Relaxed structures: P63/mmc Na3As(0001) on R-3m Ba3P2O8(0001)

4 cells of Na3As(0001) on 3 of Ba3P2O8(0001), with [2-1-10] along [10-10]; the film is strained by −3.6% and −3.6% in the plane and +0.8% along its normal. The learned potential PET-MAD placed the film on the substrate, for up to three pairs of terminations. DFT then relaxed up to 6 Å on each side of the interface, with the rest of the substrate held and the rest of the film rigid, and the same atoms of each slab alone.

The interface (20 As, 27 Ba, 60 Na, 72 O and 18 P atoms), relaxed in r2SCAN+rVV10:
197
Lattice="0 9.6562 0 -8.3626 -4.8281 0 0 0 56" pbc="T T F"
Ba -5.574 -0.001 7.205
Ba -8.362 4.827 7.205
Ba -2.787 4.827 7.205
O -6.828 -2.487 7.639
O -2.795 0.162 7.632
O -7.106 2.331 7.64
O -4.04 2.342 7.639
O -1.531 2.331 7.64
O -5.583 4.99 7.632
O -0.008 4.99 7.632
O -4.319 7.159 7.64
O -1.253 7.17 7.639
P -5.577 -3.219 8.175
P -2.789 1.609 8.175
P -0.002 6.437 8.175
Ba -2.787 -1.606 9.676
O -5.574 -0.002 9.73
O -2.79 1.602 9.718
Ba -5.574 3.222 9.676
Ba 0.001 3.222 9.676
O -2.787 4.827 9.73
O -5.578 6.43 9.718
O -0.003 6.43 9.718
O 0.001 9.655 9.73
P -5.575 0 11.27
P 0 0 11.27
P -2.787 4.828 11.27
O -6.835 -0.727 11.792
O -4.315 -0.727 11.792
O -1.26 -0.727 11.792
O -5.575 1.455 11.792
O 0 1.455 11.792
O -7.103 4.101 11.792
O -4.047 4.101 11.792
O -1.528 4.101 11.792
O -2.788 6.283 11.792
Ba -5.575 -3.219 12.332
Ba -2.788 1.609 12.332
Ba 0 6.438 12.332
Ba -2.788 -1.609 14.058
Ba -5.575 3.219 14.058
Ba 0 3.219 14.058
O -7.103 -4.101 14.598
O -5.575 -1.455 14.598
O -6.835 0.727 14.598
O -4.315 0.727 14.598
O -1.26 0.727 14.598
O -2.788 3.373 14.598
O -4.047 5.556 14.598
O -1.528 5.556 14.598
O 0 8.201 14.598
P -5.575 0 15.128
P 0 0 15.128
P -2.788 4.828 15.128
Ba -5.575 -3.219 16.679
O -2.788 -1.609 16.695
O -5.575 0 16.662
O 0 0 16.662
Ba -2.788 1.609 16.679
O -5.575 3.219 16.695
O 0 3.219 16.695
O -2.788 4.828 16.662
Ba 0 6.438 16.679
P -2.788 -1.609 18.229
P -5.575 3.219 18.229
P 0 3.219 18.229
O -7.103 -2.337 18.759
O -4.047 -2.337 18.759
O -2.788 -0.155 18.759
O -6.835 2.491 18.759
O -4.315 2.491 18.759
O -1.26 2.491 18.759
O -5.575 4.673 18.759
O 0 4.673 18.759
O -1.528 7.319 18.759
Ba -5.575 0 19.299
Ba 0 0 19.299
Ba -2.788 4.828 19.299
Ba -5.575 -3.219 21.025
Ba -2.788 1.609 21.025
Ba 0 6.438 21.025
O -6.838 3.95 21.546
O -8.354 -3.062 21.587
O -7.096 -0.878 21.554
O -4.047 -0.887 21.583
O -5.58 1.764 21.578
O -4.316 3.953 21.577
O -1.255 3.954 21.589
O -2.784 6.588 21.551
O -1.52 8.77 21.577
P -8.352 -1.602 22.115
P -5.582 3.225 22.102
P -2.782 8.038 22.107
O -8.318 -1.585 23.65
Ba -5.59 -0.018 23.65
O -2.784 1.611 23.593
O -5.611 3.242 23.637
O -2.775 8.008 23.642
O -8.354 1.619 23.7
Ba -8.338 4.817 23.653
Ba -2.79 4.862 23.658
O -5.548 6.438 23.709
P -2.778 1.613 25.13
P -5.566 -3.214 25.243
P -8.357 1.609 25.228
O -1.516 0.884 25.645
O -2.781 3.071 25.647
O -4.039 0.885 25.651
O -6.844 -3.907 25.782
O -5.533 -1.766 25.792
O -7.086 0.922 25.798
O -4.333 5.69 25.811
O -1.223 5.679 25.795
O -0.03 7.879 25.809
Ba -5.548 3.233 26.319
Ba -2.772 -1.587 26.357
Ba -0.018 3.199 26.375
Na -5.403 0.038 27.241
Na -0.112 0.159 27.34
Na -2.839 4.62 27.361
Na -8.287 1.64 28.136
Na -5.475 6.48 28.669
As -2.567 1.677 29.095
As -6.916 -0.71 29.44
As -6.823 3.971 29.413
As -2.604 6.544 29.422
Na -5.266 1.668 29.863
Na -1.318 -0.68 29.995
Na -1.305 4.016 29.996
Na -7.987 -3.178 30.601
Na -4.2 -0.976 30.618
Na -4.175 4.324 30.652
Na -8.158 1.666 30.968
Na -2.638 1.669 32.243
Na -6.806 -0.796 32.39
Na -6.798 4.121 32.384
Na -2.67 6.51 32.385
As -8.214 -3.161 33.84
As -4.033 -0.747 33.84
As -8.214 1.667 33.84
Na -5.428 1.668 33.84
As -4.033 4.081 33.84
Na -1.247 4.082 33.84
Na -5.428 6.497 33.84
Na -1.247 8.911 33.84
Na -6.822 -0.746 35.348
Na -2.641 1.668 35.348
Na -6.822 4.083 35.348
Na -2.641 6.497 35.348
Na -8.217 -3.16 36.83
Na -4.036 -0.746 36.83
Na -8.217 1.668 36.83
Na -4.036 4.082 36.83
As -6.823 -0.744 38.34
Na -5.43 1.669 38.339
As -2.642 1.67 38.34
As -6.823 4.084 38.34
Na -1.249 4.083 38.339
Na -5.43 6.497 38.339
As -2.642 6.498 38.34
Na -1.249 8.912 38.339
Na -8.218 -3.159 39.849
Na -4.036 -0.746 39.849
Na -8.218 1.669 39.849
Na -4.036 4.083 39.849
Na -6.823 -0.745 41.334
Na -2.642 1.669 41.334
Na -6.823 4.083 41.334
Na -2.642 6.497 41.334
As -8.214 -3.161 42.842
As -4.033 -0.747 42.842
As -8.214 1.667 42.842
Na -5.428 1.668 42.842
As -4.033 4.081 42.842
Na -1.247 4.082 42.842
Na -5.428 6.497 42.842
Na -1.247 8.911 42.842
Na -6.826 -0.747 44.35
Na -2.645 1.668 44.35
Na -6.826 4.082 44.35
Na -2.645 6.496 44.35
Na -8.217 -3.164 45.81
Na -4.036 -0.75 45.81
Na -8.217 1.665 45.81
Na -4.036 4.079 45.81
Na -5.43 1.669 47.279
Na -1.248 4.083 47.279
Na -5.43 6.498 47.279
Na -1.248 8.912 47.279
As -6.827 -0.75 47.353
As -2.646 1.664 47.353
As -6.827 4.079 47.353
As -2.646 6.492 47.353
Na -8.219 -3.156 48.812
Na -4.037 -0.742 48.812
Na -8.219 1.672 48.812
Na -4.037 4.086 48.812

The strained slab of P63/mmc Na3As(0001) alone (20 As and 60 Na atoms), relaxed in r2SCAN+rVV10:
80
Lattice="0 9.6562 0 -8.3626 -4.8281 0 0 0 34.56" pbc="T T F"
Na -8.209 -3.147 6.811
Na -3.993 -0.717 6.811
Na -8.194 1.677 6.81
Na -4.002 4.089 6.814
As -6.788 -0.742 8.267
As -2.609 1.675 8.278
As -6.788 4.088 8.275
Na -5.395 6.505 8.323
As -2.605 6.502 8.281
Na -5.399 1.674 8.368
Na -1.21 4.094 8.377
Na -1.216 8.92 8.374
Na -8.162 -3.153 9.809
Na -4.005 -0.756 9.81
Na -8.174 1.68 9.81
Na -3.991 4.09 9.812
Na -6.789 -0.739 11.273
Na -2.603 1.671 11.271
Na -6.781 4.09 11.273
Na -2.6 6.503 11.275
As -8.175 -3.156 12.778
As -3.993 -0.742 12.778
As -8.175 1.672 12.778
Na -5.389 1.673 12.779
As -3.993 4.086 12.778
Na -1.207 4.087 12.779
Na -5.389 6.501 12.779
Na -1.207 8.915 12.779
Na -6.783 -0.741 14.287
Na -2.602 1.673 14.287
Na -6.783 4.087 14.287
Na -2.602 6.501 14.287
Na -8.178 -3.156 15.768
Na -3.997 -0.742 15.768
Na -8.178 1.673 15.768
Na -3.997 4.087 15.768
As -6.784 -0.739 17.279
Na -5.391 1.674 17.277
As -2.602 1.675 17.279
As -6.784 4.089 17.279
Na -1.21 4.088 17.277
Na -5.391 6.502 17.277
As -2.602 6.503 17.279
Na -1.21 8.916 17.277
Na -8.178 -3.155 18.787
Na -3.997 -0.741 18.787
Na -8.178 1.673 18.787
Na -3.997 4.088 18.787
Na -6.784 -0.74 20.272
Na -2.603 1.674 20.272
Na -6.784 4.088 20.272
Na -2.603 6.502 20.272
As -8.175 -3.156 21.781
As -3.993 -0.742 21.781
As -8.175 1.672 21.781
Na -5.389 1.673 21.781
As -3.993 4.086 21.781
Na -1.207 4.087 21.781
Na -5.389 6.501 21.781
Na -1.207 8.915 21.781
Na -6.787 -0.742 23.288
Na -2.606 1.672 23.288
Na -6.787 4.086 23.288
Na -2.606 6.5 23.288
Na -8.178 -3.159 24.749
Na -3.997 -0.745 24.749
Na -8.178 1.669 24.749
Na -3.997 4.083 24.749
Na -5.391 1.674 26.218
Na -1.209 4.088 26.218
Na -5.391 6.502 26.218
Na -1.209 8.916 26.218
As -6.788 -0.745 26.292
As -2.607 1.669 26.292
As -6.788 4.083 26.292
As -2.607 6.497 26.292
Na -8.179 -3.151 27.75
Na -3.998 -0.737 27.75
Na -8.179 1.677 27.75
Na -3.998 4.091 27.75
